Relaxed surfaces of U4CN3 (R-3m)

Miller indices refer to the conventional cell with roughly a = 3.5 Å, c = 34.1 Å. A slab's termination, or an adsorbate's site, needn't be the most stable one. Unless it was free, the lattice is the bulk crystal's, which may come from another functional.

A (01-18) slab (4 C, 12 N and 16 U atoms, net moment 1.4 μB), relaxed in RPBE:
32
Lattice="3.4626 0 0 0 13.963 0 0 0 22.8461" pbc="T T F"
N 0 7.318 7.744
U 1.731 8.989 7.71
N 0 0.349 7.76
U 1.731 2.047 7.826
N 0 3.81 7.762
U 1.731 5.52 7.826
C 0 10.737 7.819
U 1.731 12.533 7.789
C 1.731 8.946 10.125
N 1.731 12.448 10.148
U 0 0.222 10.221
N 1.731 1.954 10.171
U 0 3.699 10.231
N 1.731 5.416 10.161
U 0 7.187 10.207
U 0 10.704 10.226
U 1.731 1.883 12.625
U 1.731 5.364 12.62
U 1.731 8.881 12.639
U 1.731 12.369 12.615
N 0 0.151 12.675
N 0 3.62 12.699
C 0 7.122 12.721
N 0 10.652 12.685
U 0 0.058 15.02
C 1.731 5.331 15.027
U 0 10.548 15.02
N 1.731 1.756 15.086
U 0 3.535 15.057
U 0 7.079 15.136
N 1.731 8.75 15.102
N 1.731 12.258 15.084

A (01-18) slab with H added as an adsorbate (8 C, 1 H, 24 N and 32 U atoms, net moment 9.2 μB), relaxed in RPBE with the first 32 atoms held:
65
Lattice="6.9253 0 0 0 13.963 0 0 0 22.8461" pbc="T T F"
N 0 0.349 6.51
N 3.463 0.349 6.51
N 0 3.81 6.512
N 3.463 3.81 6.512
N 0 7.318 6.494
N 3.463 7.318 6.494
U 1.731 8.989 6.46
U 5.194 8.989 6.46
U 1.731 12.533 6.539
U 5.194 12.533 6.539
U 1.731 2.047 6.576
U 5.194 2.047 6.576
U 1.731 5.52 6.576
U 5.194 5.52 6.576
C 0 10.737 6.569
C 3.463 10.737 6.569
N 1.731 1.954 8.921
N 5.194 1.954 8.921
N 1.731 5.416 8.911
N 5.194 5.416 8.911
C 1.731 8.946 8.875
C 5.194 8.946 8.875
N 1.731 12.448 8.898
N 5.194 12.448 8.898
U 0 0.222 8.971
U 3.463 0.222 8.971
U 0 3.699 8.981
U 3.463 3.699 8.981
U 0 7.187 8.957
U 3.463 7.187 8.957
U 0 10.704 8.976
U 3.463 10.704 8.976
N 0 0.159 11.444
N 3.463 0.156 11.43
U 1.73 1.896 11.378
U 5.195 1.896 11.378
N 0 3.64 11.447
N 3.463 3.64 11.442
U 1.729 5.394 11.369
U 5.196 5.394 11.369
U 1.724 8.913 11.386
U 5.202 8.913 11.386
N 0 10.659 11.428
U 1.724 12.364 11.376
U 5.201 12.364 11.376
C 0 7.143 11.478
C 3.463 7.145 11.46
N 3.463 10.66 11.455
U 0 0.092 13.794
U 3.463 0.09 13.771
N 1.727 1.771 13.842
N 5.199 1.771 13.842
U 0 3.585 13.8
U 3.463 3.584 13.793
C 1.719 5.406 13.772
C 5.206 5.406 13.772
N 1.71 8.844 13.814
N 5.216 8.844 13.814
U 3.463 10.592 13.798
N 1.717 12.308 13.812
N 5.208 12.308 13.812
U 0 7.154 13.909
U 3.463 7.153 13.865
U 0 10.587 13.909
H 0 10.432 16.043

A (01-18) slab with N added as an adsorbate (8 C, 25 N and 32 U atoms, net moment 2 μB), relaxed in RPBE with the first 32 atoms held:
65
Lattice="6.9253 0 0 0 13.963 0 0 0 22.8461" pbc="T T F"
N 0 0.349 6.51
N 3.463 0.349 6.51
N 0 3.81 6.512
N 3.463 3.81 6.512
N 0 7.318 6.494
N 3.463 7.318 6.494
U 1.731 8.989 6.46
U 5.194 8.989 6.46
U 1.731 12.533 6.539
U 5.194 12.533 6.539
U 1.731 2.047 6.576
U 5.194 2.047 6.576
U 1.731 5.52 6.576
U 5.194 5.52 6.576
C 0 10.737 6.569
C 3.463 10.737 6.569
N 1.731 1.954 8.921
N 5.194 1.954 8.921
N 1.731 5.416 8.911
N 5.194 5.416 8.911
C 1.731 8.946 8.875
C 5.194 8.946 8.875
N 1.731 12.448 8.898
N 5.194 12.448 8.898
U 0 0.222 8.971
U 3.463 0.222 8.971
U 0 3.699 8.981
U 3.463 3.699 8.981
U 0 7.187 8.957
U 3.463 7.187 8.957
U 0 10.704 8.976
U 3.463 10.704 8.976
U 5.194 5.363 11.347
N 0.001 0.16 11.425
N 3.462 0.16 11.425
U 1.731 1.897 11.384
U 5.194 1.891 11.38
U 1.731 5.366 11.379
U 1.731 8.876 11.401
U 5.194 8.882 11.392
N 0.002 10.65 11.437
N 3.461 10.65 11.437
U 1.731 12.374 11.364
U 5.194 12.373 11.365
N 0.004 3.621 11.474
N 3.459 3.621 11.474
C 0.001 7.119 11.476
C 3.462 7.119 11.476
C 5.194 5.327 13.567
U 0 0.071 13.767
U 3.463 0.071 13.767
N 1.731 1.82 13.828
N 5.194 1.795 13.84
C 1.731 5.322 13.783
N 5.194 8.769 13.843
U 0.002 10.564 13.771
U 3.461 10.564 13.771
N 1.731 12.278 13.837
N 5.194 12.276 13.837
U 3.482 3.549 13.872
U 6.906 3.549 13.872
U 3.47 7.085 13.925
U 6.918 7.085 13.925
N 1.731 8.771 13.85
N 5.194 5.248 14.913

A (01-18) slab (8 C, 24 N and 32 U atoms, net moment 2.6 μB), relaxed in RPBE with the first 32 atoms held:
64
Lattice="6.9253 0 0 0 13.963 0 0 0 22.8461" pbc="T T F"
N 0 0.349 6.51
N 3.463 0.349 6.51
N 0 3.81 6.512
N 3.463 3.81 6.512
N 0 7.318 6.494
N 3.463 7.318 6.494
U 1.731 8.989 6.46
U 5.194 8.989 6.46
U 1.731 12.533 6.539
U 5.194 12.533 6.539
U 1.731 2.047 6.576
U 5.194 2.047 6.576
U 1.731 5.52 6.576
U 5.194 5.52 6.576
C 0 10.737 6.569
C 3.463 10.737 6.569
N 1.731 1.954 8.921
N 5.194 1.954 8.921
N 1.731 5.416 8.911
N 5.194 5.416 8.911
C 1.731 8.946 8.875
C 5.194 8.946 8.875
N 1.731 12.448 8.898
N 5.194 12.448 8.898
U 0 0.222 8.971
U 3.463 0.222 8.971
U 0 3.699 8.981
U 3.463 3.699 8.981
U 0 7.187 8.957
U 3.463 7.187 8.957
U 0 10.704 8.976
U 3.463 10.704 8.976
N 0 0.153 11.426
N 3.462 0.153 11.426
U 1.731 1.887 11.375
U 5.194 1.887 11.375
N 0 3.62 11.448
N 3.463 3.62 11.448
U 1.731 5.366 11.37
U 5.194 5.366 11.369
U 1.731 8.884 11.389
U 5.194 8.884 11.389
N 0 10.654 11.434
N 3.463 10.654 11.434
U 1.731 12.374 11.365
U 5.194 12.373 11.365
C 0 7.124 11.47
C 3.463 7.124 11.47
U 0 0.065 13.769
U 3.463 0.065 13.769
N 1.731 1.764 13.838
N 5.194 1.764 13.837
U 0 3.539 13.808
U 3.463 3.539 13.808
C 1.731 5.327 13.777
C 5.194 5.328 13.779
U 0 10.556 13.768
U 3.463 10.556 13.768
N 1.731 12.265 13.833
N 5.194 12.264 13.834
U 0 7.083 13.885
U 3.462 7.083 13.885
N 1.731 8.763 13.851
N 5.194 8.764 13.85
